Relaxed surfaces of Mg2Rh5VB2 (P4/mbm)

Miller indices refer to the conventional cell with roughly a = 9.3 Å, c = 2.9 Å. A slab's termination, or an adsorbate's site, needn't be the most stable one. Unless it was free, the lattice is the bulk crystal's, which may come from another functional.

A (100) slab (16 B, 16 Mg, 40 Rh and 8 V atoms), relaxed in r2SCAN with the first 40 atoms held:
80
Lattice="2.8967 0 0 0 18.7285 0 0 0 32.7968" pbc="T T F"
B 0 3.521 11.962
B 0 12.886 11.962
Rh 1.448 2.013 12.457
Rh 1.448 11.377 12.457
V 0 0 13.123
Rh 1.448 4.682 13.123
V 0 9.364 13.123
Rh 1.448 14.046 13.123
Rh 1.448 7.352 13.788
Rh 1.448 16.716 13.788
B 0 5.843 14.283
B 0 15.207 14.283
Mg 0 3.03 14.775
Mg 0 12.394 14.775
Rh 1.448 0.665 15.135
Rh 1.448 10.03 15.135
Rh 1.448 5.347 15.792
Rh 1.448 14.712 15.792
Mg 0 7.712 16.153
Mg 0 17.076 16.153
B 0 1.161 16.644
B 0 10.525 16.644
Rh 1.448 2.67 17.14
Rh 1.448 12.034 17.14
Rh 1.448 0 17.805
V 0 4.682 17.805
Rh 1.448 9.364 17.805
V 0 14.046 17.805
Rh 1.448 6.695 18.47
Rh 1.448 16.059 18.47
B 0 8.204 18.966
B 0 17.568 18.966
Mg 0 1.652 19.457
Mg 0 11.017 19.457
Rh 1.448 4.017 19.817
Rh 1.448 13.381 19.817
Rh 1.448 8.699 20.475
Rh 1.448 18.063 20.475
Mg 0 6.334 20.835
Mg 0 15.699 20.835
B 0 1.211 7.72
B 0 10.576 7.72
Rh 1.448 2.599 7.955
Rh 1.448 11.963 7.955
V 0 4.723 8.329
V 0 14.087 8.329
Rh 1.448 9.219 8.37
Rh 1.448 18.583 8.37
Rh 1.448 6.597 9.279
Rh 1.448 15.961 9.279
B 0 8.084 9.556
B 0 17.448 9.556
Mg 0 1.589 10.157
Mg 0 10.953 10.157
Rh 1.448 3.986 10.462
Rh 1.448 13.35 10.462
Rh 1.448 8.736 11.105
Rh 1.448 18.1 11.105
Mg 0 6.329 11.528
Mg 0 15.694 11.528
B 0 3.493 21.346
B 0 12.858 21.346
Rh 1.448 1.957 21.748
Rh 1.448 11.321 21.748
Rh 1.448 4.63 22.47
Rh 1.448 13.994 22.47
V 0 0.018 22.65
V 0 9.383 22.65
Rh 1.448 7.305 23.039
Rh 1.448 16.67 23.039
B 0 5.768 23.723
B 0 15.133 23.723
Mg 0 2.96 24.118
Mg 0 12.324 24.118
Rh 1.448 0.595 24.421
Rh 1.448 9.959 24.421
Rh 1.448 5.428 25.116
Rh 1.448 14.792 25.116
Mg 0 7.796 25.364
Mg 0 17.161 25.364

A (310) slab (16 B, 16 Mg, 40 Rh and 8 V atoms, net moment 1.3 μB), relaxed in r2SCAN with the first 29 atoms held:
80
Lattice="2.8967 0 0 0 29.6123 0 0 0 25.9818" pbc="T T F"
Mg 0 20.293 10.863
B 0 29.6 11
Rh 1.448 17.773 11.095
Rh 1.448 4.229 11.516
Rh 1.448 25.389 11.521
Rh 1.448 13.326 11.734
Rh 1.448 28.132 11.734
Rh 1.448 1.262 11.947
Rh 1.448 22.422 11.953
Rh 1.448 8.878 12.373
B 0 26.664 12.468
Mg 0 6.358 12.605
Mg 0 11.235 12.779
V 0 2.961 13.215
B 0 14.06 13.202
Rh 1.448 15.648 13.21
V 0 17.767 13.215
Rh 1.448 19.887 13.22
B 0 21.475 13.227
Mg 0 24.299 13.65
Mg 0 29.177 13.824
B 0 8.871 13.961
Rh 1.448 26.656 14.057
Rh 1.448 4.66 14.483
Rh 1.448 13.113 14.477
Rh 1.448 7.403 14.696
Rh 1.448 22.209 14.696
Rh 1.448 1.694 14.914
Rh 1.448 10.146 14.909
V 0 14.733 7.237
V 0 29.499 7.178
Rh 1.448 2.074 7.507
Rh 1.448 27.342 7.509
B 0 3.466 7.624
B 0 25.895 7.573
Mg 0 6.734 7.888
Mg 0 11.358 7.986
Rh 1.448 9.01 8.206
Rh 1.448 24.649 8.3
B 0 20.629 8.43
Rh 1.448 4.595 8.661
Rh 1.448 16.315 8.664
Rh 1.448 19.151 8.725
Rh 1.448 13.467 8.956
Rh 1.448 21.928 8.951
B 0 17.642 9.405
Rh 1.448 29.586 9.424
Mg 0 27.044 9.736
Mg 0 2.369 9.899
V 0 8.913 10.074
B 0 5.203 10.223
V 0 23.717 10.235
Rh 1.448 6.796 10.347
B 0 12.6 10.26
Rh 1.448 10.996 10.377
Mg 0 15.39 10.737
Rh 1.448 17.779 15.322
B 0 5.937 15.541
Mg 0 15.341 15.521
Mg 0 20.142 15.619
Rh 1.448 24.526 16.058
Rh 1.448 28.745 16.089
B 0 0.804 16.333
V 0 11.795 16.26
B 0 22.859 16.272
V 0 26.629 16.335
Mg 0 3.508 16.558
Mg 0 8.452 16.796
Rh 1.448 5.904 16.993
B 0 17.99 17.078
Rh 1.448 13.694 17.302
Rh 1.448 21.975 17.421
Rh 1.448 1.421 17.673
Rh 1.448 10.672 17.68
Rh 1.448 16.437 17.723
Rh 1.448 19.268 17.674
B 0 14.964 17.959
Rh 1.448 26.543 18.203
Mg 0 24.179 18.406
Mg 0 28.86 18.506

A (110) slab (16 B, 16 Mg, 40 Rh and 8 V atoms, net moment 1 μB), relaxed in r2SCAN with the first 28 atoms held:
80
Lattice="5.7935 0 0 0 13.243 0 0 0 27.803" pbc="T T F"
B 0 1.669 12.484
B 2.897 1.669 12.484
Rh 1.448 3.311 12.484
Rh 4.345 3.311 12.484
B 0 4.952 12.484
B 2.897 4.952 12.484
Mg 0 7.595 12.484
Mg 2.897 7.595 12.484
Rh 1.448 9.932 12.484
Rh 4.345 9.932 12.484
Mg 0 12.269 12.484
Mg 2.897 12.269 12.484
Rh 1.448 0.953 13.902
Rh 4.345 0.953 13.902
Rh 1.448 5.669 13.902
Rh 4.345 5.669 13.902
B 0 9.932 14.126
B 2.897 9.932 14.126
Mg 0 3.311 14.821
Mg 2.897 3.311 14.821
Rh 1.448 8.515 14.842
Rh 4.345 8.515 14.842
Rh 1.448 11.349 14.842
Rh 4.345 11.349 14.842
V 0 0 15.795
V 2.897 0 15.795
V 0 6.622 15.795
V 2.897 6.622 15.795
Rh 1.448 12.198 7.512
Rh 4.345 12.198 7.512
B 0 3.286 7.815
B 2.897 3.286 7.815
Rh 1.448 1.869 8.279
Rh 4.345 1.869 8.279
Rh 1.448 4.641 8.318
Rh 4.345 4.641 8.318
Mg 0 9.957 8.269
Mg 2.897 9.957 8.269
V 0 6.671 9.068
V 2.897 6.671 9.068
V 0 13.151 9.069
V 2.897 13.151 9.069
Rh 1.448 8.527 10.102
Rh 4.345 8.527 10.102
Mg 0 3.287 10.235
Mg 2.897 3.287 10.235
Rh 1.448 11.346 10.191
Rh 4.345 11.346 10.191
B 0 9.886 10.854
B 2.897 9.886 10.854
Rh 1.448 0.929 11.057
Rh 4.345 0.929 11.057
Rh 1.448 5.683 11.058
Rh 4.345 5.683 11.058
Rh 1.448 4.722 16.707
Rh 4.345 4.722 16.707
Rh 1.448 1.897 16.753
Rh 4.345 1.897 16.753
Mg 0 9.911 16.766
Mg 2.897 9.911 16.766
B 0 3.325 17.637
B 2.897 3.325 17.637
Rh 1.448 7.6 17.625
Rh 4.345 7.6 17.625
Rh 1.448 12.38 17.817
Rh 4.345 12.38 17.817
B 0 11.387 18.847
B 2.897 11.387 18.847
Mg 0 5.606 18.944
Mg 2.897 5.606 18.944
Mg 0 1.042 19.004
Mg 2.897 1.042 19.004
Rh 1.448 3.311 19.121
Rh 4.345 3.311 19.121
Rh 1.448 9.947 19.14
Rh 4.345 9.947 19.14
B 0 8.237 19.191
B 2.897 8.237 19.191
Rh 1.448 7.409 20.335
Rh 4.345 7.409 20.335

A (110) slab (16 B, 16 Mg, 40 Rh and 8 V atoms), relaxed in r2SCAN:
80
Lattice="2.8967 0 0 0 26.486 0 0 0 27.803" pbc="T T F"
Rh 1.448 16.441 7.244
Mg 0 18.74 7.304
Rh 1.448 23.213 7.328
Mg 0 14.141 7.478
B 0 21.697 7.503
B 0 24.755 7.621
Rh 1.448 20.669 8.46
Rh 1.448 25.715 8.604
B 0 16.493 8.722
Rh 1.448 12.226 8.804
Rh 1.448 7.656 8.991
B 0 3.305 9.213
Rh 1.448 1.885 9.419
Rh 1.448 17.965 9.568
Mg 0 23.217 9.622
Mg 0 9.97 9.66
Rh 1.448 15.148 9.714
Rh 1.448 4.66 9.81
V 0 13.143 10.416
V 0 6.682 10.521
V 0 19.846 10.522
V 0 0.079 10.637
Mg 0 16.605 11.528
Rh 1.448 21.754 11.462
Rh 1.448 24.626 11.5
Rh 1.448 8.547 11.638
Mg 0 3.244 11.65
Rh 1.448 11.378 11.657
B 0 23.174 12.184
B 0 9.954 12.33
Rh 1.448 14.192 12.411
Rh 1.448 18.928 12.444
Rh 1.448 0.945 12.548
Rh 1.448 5.699 12.503
B 0 14.922 13.79
Rh 1.448 23.171 13.814
Rh 1.448 3.322 13.949
B 0 4.982 13.904
Mg 0 7.599 13.947
Mg 0 12.274 13.915
Rh 1.448 16.565 13.853
B 0 18.224 13.898
Mg 0 20.841 13.855
Mg 0 25.517 13.887
B 0 1.68 14.012
Rh 1.448 9.929 13.988
Rh 1.448 14.188 15.255
Rh 1.448 18.941 15.299
Rh 1.448 0.948 15.391
Rh 1.448 5.685 15.359
B 0 23.197 15.473
B 0 9.931 15.619
Rh 1.448 24.621 16.146
Mg 0 16.486 16.152
Rh 1.448 21.79 16.165
Mg 0 3.363 16.274
Rh 1.448 8.511 16.34
Rh 1.448 11.383 16.303
V 0 13.323 17.166
V 0 6.604 17.281
V 0 19.925 17.28
V 0 26.386 17.386
Rh 1.448 17.903 17.992
Rh 1.448 1.905 18.088
Mg 0 23.212 18.142
Rh 1.448 4.722 18.234
Mg 0 9.974 18.18
Rh 1.448 15.128 18.385
B 0 16.548 18.589
Rh 1.448 20.898 18.812
Rh 1.448 25.469 18.998
B 0 3.25 19.08
Rh 1.448 12.471 19.198
Rh 1.448 7.426 19.343
B 0 11.512 20.181
Mg 0 0.898 20.323
B 0 8.454 20.299
Mg 0 5.497 20.498
Rh 1.448 9.97 20.475
Rh 1.448 3.198 20.557
